Relaxed point defects in Hf2Te3 (R-3)

Each is one defect in a periodic cell, named by the atoms that it adds and removes. Nearby atoms may have rearranged, and its site needn't be the most stable one. Unless it was free, the lattice is the bulk crystal's, which may come from another functional.

One interstitial F atom (FHf28Te42), relaxed in r2SCAN with the lattice free:
71
Lattice="7.0619 8.1545 6.5707 10.5929 -2.0386 -6.5707 -3.531 10.193 -6.5708" pbc="T T T"
Te 4.8 8.494 -11.447
Hf 7.244 8.169 -9.96
Te 5.81 6.134 -8.356
Te 2.368 8.081 -8.356
Te 9.58 4.068 -8.057
Te 9.421 8.041 -8.101
Te 5.953 10.211 -8.147
Te 9.391 12.296 -8.079
Hf 7.047 4.111 -6.614
Hf -3.505 10.214 -6.551
Hf 3.501 10.164 -6.614
Hf 10.594 10.154 -6.551
F 10.589 14.268 -5.804
Te 4.596 4.105 -5.058
Te 1.253 6.192 -5.058
Te 4.732 8.045 -5.058
Te 11.853 0.119 -4.993
Te 8.301 2.066 -4.988
Te 11.7 4.098 -4.963
Te 8.265 6.181 -4.991
Te 11.826 8.017 -4.993
Te -2.267 8.07 -5.029
Te 1.1 10.184 -4.991
Te 8.118 10.153 -5.029
Te 4.645 12.272 -4.988
Te 12.013 11.976 -4.876
Te 7.891 14.181 -4.876
Hf 10.589 14.268 -3.846
Hf 0.058 4.138 -3.405
Hf 6.973 4.098 -3.405
Hf 14.12 4.075 -3.351
Hf 10.51 10.022 -3.39
Hf 3.55 10.106 -3.405
Hf 6.951 16.46 -3.39
Hf 3.551 2.092 -3.296
Hf 0.032 8.104 -3.296
Hf 6.998 8.145 -3.296
Hf 7.001 0.221 -3.159
Hf 10.623 2.076 -3.231
Hf 3.527 6.114 -3.184
Hf 14.137 8.103 -3.231
Hf 6.893 12.07 -3.159
Hf 14.341 12.167 -3.159
Hf 3.475 14.279 -3.231
Hf 10.593 6.126 -3.143
Hf -0.016 12.228 -3.143
Te 9.464 12.281 -1.785
Te 2.322 4.028 -1.553
Te 9.312 4.034 -1.577
Te 5.936 6.114 -1.553
Te 2.322 8.2 -1.553
Te 16.488 8.259 -1.577
Te 12.924 10.119 -1.576
Te 2.435 12.164 -1.577
Te 5.828 14.321 -1.576
Te 2.442 0.062 -1.53
Te 5.804 2.187 -1.486
Te 13.011 6.099 -1.509
Te 9.311 8.201 -1.53
Te 5.79 10.049 -1.486
Te 2.303 16.256 -1.509
Hf 3.527 6.114 0.037
Hf 10.554 6.128 0.02
Hf 7.094 12.221 -0.043
Te 11.791 8.273 1.542
Te 4.717 4.007 1.607
Te 8.087 6.13 1.578
Te 4.756 8.198 1.607
Te 8.278 10.132 1.58
Te 4.697 12.158 1.583
Hf 7.066 8.143 3.428
